Relaxed structures: C2/m NbTe2(10-1) on Fm-3m KH(100)

3 cells of NbTe2(10-1) on 10 of KH(100), with [010] along [010]; the film is strained by +3.6% and −4.6% in the plane and +1.5% along its normal. The learned potential PET-MAD placed the film on the substrate, for up to three pairs of terminations. DFT then relaxed up to 6 Å on each side of the interface, with the rest of the substrate held and the rest of the film rigid, and the same atoms of each slab alone.

The interface (70 H, 70 K, 27 Nb and 54 Te atoms), relaxed in r2SCAN+rVV10:
221
Lattice="-7.9528 7.9528 0 -11.9292 -7.9528 0 0 0 48" pbc="T T F"
H -9.946 -5.966 7.006
K -11.93 -3.977 6.96
K -7.953 -3.977 6.96
H -13.923 -1.99 7.006
H -9.946 -1.99 7.006
H -5.97 -1.99 7.006
K -15.906 0 6.96
K -11.93 0 6.96
K -7.953 0 6.96
K -3.977 0 6.96
K 0 0 6.96
H -13.923 1.987 7.006
H -9.946 1.987 7.006
H -5.97 1.987 7.006
H -1.993 1.987 7.006
K -11.93 3.976 6.96
K -7.953 3.976 6.96
K -3.977 3.976 6.96
H -9.946 5.963 7.006
H -5.97 5.963 7.006
H -11.931 -7.949 9.771
K -13.908 -5.957 9.774
K -9.932 -5.957 9.774
H -15.907 -3.973 9.771
H -11.931 -3.973 9.771
H -7.954 -3.973 9.771
K -17.885 -1.98 9.774
K -13.908 -1.98 9.774
K -9.932 -1.98 9.774
K -5.955 -1.98 9.774
H -15.907 0.004 9.771
H -11.931 0.004 9.771
H -7.954 0.004 9.771
H -3.978 0.004 9.771
K -13.908 1.996 9.774
K -9.932 1.996 9.774
K -5.955 1.996 9.774
H -11.931 3.98 9.771
H -7.954 3.98 9.771
K -9.932 5.972 9.774
H -9.941 -5.965 12.581
K -11.929 -3.976 12.581
K -7.953 -3.976 12.581
H -13.917 -1.988 12.581
H -9.941 -1.988 12.581
H -5.965 -1.988 12.581
K -15.906 0 12.581
K -11.929 0 12.581
K -7.953 0 12.581
K -3.976 0 12.581
K 0 0 12.581
H -13.917 1.988 12.581
H -9.941 1.988 12.581
H -5.965 1.988 12.581
H -1.988 1.988 12.581
K -11.929 3.976 12.581
K -7.953 3.976 12.581
K -3.976 3.976 12.581
H -9.941 5.965 12.581
H -5.965 5.965 12.581
K -9.941 -5.965 15.393
H -11.929 -3.976 15.393
H -7.953 -3.976 15.393
K -13.917 -1.988 15.393
K -9.941 -1.988 15.393
K -5.965 -1.988 15.393
H -15.906 0 15.393
H -11.929 0 15.393
H -7.953 0 15.393
H -3.976 0 15.393
H 0 0 15.393
K -13.917 1.988 15.393
K -9.941 1.988 15.393
K -5.965 1.988 15.393
K -1.988 1.988 15.393
H -11.929 3.976 15.393
H -7.953 3.976 15.393
H -3.976 3.976 15.393
K -9.941 5.965 15.393
K -5.965 5.965 15.393
H -9.941 -5.965 18.204
K -11.929 -3.976 18.204
K -7.953 -3.976 18.204
H -13.917 -1.988 18.204
H -9.941 -1.988 18.204
H -5.965 -1.988 18.204
K -15.906 0 18.204
K -11.929 0 18.204
K -7.953 0 18.204
K -3.976 0 18.204
K 0 0 18.204
H -13.917 1.988 18.204
H -9.941 1.988 18.204
H -5.965 1.988 18.204
H -1.988 1.988 18.204
K -11.929 3.976 18.204
K -7.953 3.976 18.204
K -3.976 3.976 18.204
H -9.941 5.965 18.204
H -5.965 5.965 18.204
H -11.924 3.985 20.846
K -5.971 -1.985 20.874
H -7.939 0.003 20.894
K -9.936 1.979 20.936
H -7.943 -3.97 21.044
K -9.972 -2.011 21.028
K -13.946 1.945 21.006
K -5.929 2.033 21.009
K -9.89 6.001 20.994
H -11.923 -7.947 21.077
K -9.947 -5.972 21.097
K -13.886 -5.936 21.101
H -15.894 -3.972 21.086
H -11.917 -3.967 21.094
K -17.874 -1.971 21.106
K -13.914 -1.988 21.116
H -15.9 0.001 21.09
H -11.919 0.007 21.064
H -3.975 -0.003 21.059
H -7.954 3.973 21.06
K -11.998 4.04 23.412
K -7.865 -0.064 23.517
H -5.982 -2.023 23.559
H -9.954 1.99 23.649
H -9.85 -1.946 23.812
H -5.966 1.952 23.781
H -13.875 2.064 23.774
H -9.976 5.959 23.757
H -9.937 -5.971 23.87
H -13.894 -5.946 23.894
H -13.896 -1.969 23.895
K -3.923 0.036 23.926
H -5.96 5.962 23.893
K -15.907 -3.972 24.044
K -7.965 -3.996 23.961
K -11.895 0.025 24.043
K -7.987 3.954 23.972
K -7.946 7.944 24.046
K -11.884 -3.931 24.138
K -15.857 0.038 24.116
Te -5.914 -1.657 26.47
Te -8.655 1.081 26.563
Te -11.166 3.672 26.573
Te -8.439 -4.171 27.777
Te -11.108 -1.514 27.824
Nb -8.343 -1.409 27.773
Nb -13.607 3.872 27.819
Te -2.593 -0.916 27.881
Te -13.789 1.105 27.886
Nb -11.052 1.253 27.91
Te -7.964 4.478 27.898
Te -5.409 1.644 28.005
Nb -5.031 -1.017 29.179
Nb -8.015 2.04 29.207
Nb -10.505 4.516 29.23
Te -14.185 -5.609 29.947
Te -19.447 -0.284 29.925
Te -16.827 -2.953 29.95
Te -7.758 -0.76 30.223
Te -13.136 4.398 30.349
Te -10.518 1.842 30.4
Nb -2.279 -0.512 30.563
Nb -5.008 2.157 30.609
Nb -7.666 4.864 30.575
Te -10.8 -4.6 30.998
Te -13.448 -1.954 30.997
Te -16.102 0.697 31.004
Te -4.709 -0.263 31.898
Te -7.405 2.47 31.938
Te -10.043 5.085 31.971
Nb -10.495 -6.996 32.384
Nb -13.148 -4.351 32.381
Nb -15.792 -1.698 32.385
Te -7.782 -3.942 32.544
Te -10.421 -1.288 32.538
Te -13.091 1.349 32.552
Te -1.313 0.798 32.971
Te -3.964 3.449 32.971
Te -6.615 6.1 32.971
Nb -10.293 -3.872 33.768
Nb -12.944 -1.222 33.768
Nb -15.595 1.429 33.768
Te -7.363 -0.591 34.564
Te -10.014 2.06 34.564
Te -12.665 4.711 34.564
Te -10.167 -6.46 34.987
Te -12.818 -3.81 34.987
Te -15.469 -1.159 34.987
Nb -7.444 -3.402 35.137
Nb -10.095 -0.751 35.137
Nb -12.746 1.9 35.137
Te -3.955 0.362 35.636
Te -6.606 3.013 35.636
Te -9.257 5.664 35.636
Te -9.797 -3.117 36.509
Te -12.447 -0.466 36.509
Te -15.098 2.185 36.509
Nb -3.663 -2.007 37.001
Nb -6.314 0.644 37.001
Nb -8.965 3.295 37.001
Te -12.79 -6.964 37.143
Te -15.441 -4.313 37.143
Te -18.092 -1.662 37.143
Te -6.426 -2.166 37.6
Te -9.077 0.484 37.6
Te -11.727 3.135 37.6
Nb -3.41 1.059 38.367
Nb -6.061 3.71 38.367
Nb -8.711 6.361 38.367
Nb -12.227 -6.365 39.631
Te -9.482 -6.27 39.586
Nb -14.878 -3.714 39.631
Te -12.133 -3.619 39.586
Te -3.295 -1.5 39.611
Nb -17.529 -1.063 39.631
Te -14.784 -0.968 39.586
Te -5.946 1.151 39.611
Te -8.597 3.802 39.611
Te -2.666 1.856 41.05
Te -5.317 4.507 41.05
Te -7.968 7.157 41.05

The strained slab of C2/m NbTe2(10-1) alone (27 Nb and 54 Te atoms), relaxed in r2SCAN+rVV10:
81
Lattice="-7.9528 7.9528 0 -11.9292 -7.9528 0 0 0 28" pbc="T T F"
Te -5.892 -1.632 6.741
Te -8.582 1.036 6.748
Te -11.201 3.691 6.74
Nb -8.304 -1.417 8.068
Te -2.606 -0.928 8.132
Nb -10.993 1.243 8.09
Nb -13.601 3.88 8.091
Te -7.969 4.431 8.135
Te -8.41 -4.157 8.175
Te -11.066 -1.502 8.171
Te -13.738 1.134 8.206
Te -5.365 1.672 8.227
Nb -5.051 -0.945 9.438
Nb -7.955 1.985 9.437
Nb -10.494 4.502 9.451
Te -14.174 -5.621 10.211
Te -16.822 -2.969 10.214
Te -19.457 -0.308 10.198
Te -7.756 -0.775 10.517
Te -10.494 1.834 10.587
Te -13.103 4.426 10.598
Nb -2.301 -0.507 10.807
Nb -4.991 2.153 10.845
Nb -7.651 4.839 10.812
Te -10.783 -4.596 11.236
Te -13.434 -1.948 11.235
Te -16.084 0.705 11.239
Te -4.7 -0.246 12.17
Te -7.388 2.452 12.177
Te -10.029 5.072 12.196
Nb -13.128 -4.341 12.618
Nb -15.777 -1.687 12.622
Nb -18.428 0.965 12.621
Te -7.759 -3.937 12.776
Te -10.403 -1.283 12.771
Te -13.064 1.359 12.781
Te -1.291 0.803 13.204
Te -3.942 3.454 13.204
Te -6.593 6.105 13.204
Nb -10.272 -3.868 14.001
Nb -12.923 -1.217 14.001
Nb -15.574 1.434 14.001
Te -7.342 -0.586 14.797
Te -9.993 2.065 14.797
Te -12.644 4.716 14.797
Te -10.145 -6.455 15.22
Te -12.796 -3.805 15.22
Te -15.447 -1.154 15.22
Nb -7.423 -3.397 15.37
Nb -10.073 -0.746 15.37
Nb -12.724 1.905 15.37
Te -3.934 0.368 15.869
Te -6.585 3.018 15.869
Te -9.236 5.669 15.869
Te -9.775 -3.112 16.742
Te -12.426 -0.461 16.742
Te -15.077 2.19 16.742
Nb -3.641 -2.002 17.234
Nb -6.292 0.649 17.234
Nb -8.943 3.3 17.234
Te -12.768 -6.959 17.376
Te -15.419 -4.308 17.376
Te -18.07 -1.657 17.376
Te -6.404 -2.161 17.833
Te -9.055 0.489 17.833
Te -11.706 3.141 17.833
Nb -3.388 1.064 18.6
Nb -6.039 3.715 18.6
Nb -8.69 6.366 18.6
Te -9.461 -6.265 19.819
Te -12.112 -3.614 19.819
Te -3.274 -1.495 19.844
Te -14.763 -0.963 19.819
Te -5.925 1.156 19.844
Te -8.576 3.807 19.844
Nb -12.206 -6.36 19.864
Nb -14.857 -3.709 19.864
Nb -17.508 -1.058 19.864
Te -2.645 1.861 21.282
Te -5.296 4.512 21.282
Te -7.946 7.162 21.282
